Relaxed structures: NiIn with Zn on 2 of 12 Ni sites and Al on 2 of 12 In sites

The cell and atoms relaxed within their starting symmetry. The learned potential PET-MAD chose the sites of any additives.

The crystal (Al2In10Ni10Zn2), relaxed in r2SCAN:
{"group": "C2", "cell": {"a": 10.361, "b": 8.629, "c": 10.337, "beta": 118.39}, "sites": [["Al", "4c", 0.0873, 0.5095, 0.6555], ["In", "4c", 0.0856, 0.9925, 0.6608], ["In", "4c", 0.0909, 0.5077, 0.1654], ["In", "4c", 0.0916, 0.9923, 0.1661], ["In", "4c", 0.2424, 0.7492, 0.4879], ["In", "4c", 0.243, 0.7482, 0.9888], ["Ni", "2a", 0, 0.25, 0], ["Ni", "2a", 0, 0.7504, 0], ["Ni", "2b", 0, 0.2703, 0.5], ["Ni", "2b", 0, 0.7355, 0.5], ["Ni", "4c", 0.0027, 0.7405, 0.7474], ["Ni", "4c", 0.237, 0.2577, 0.7498], ["Ni", "4c", 0.2484, 0.242, 0.257], ["Zn", "4c", 0.0007, 0.2572, 0.2524]]}
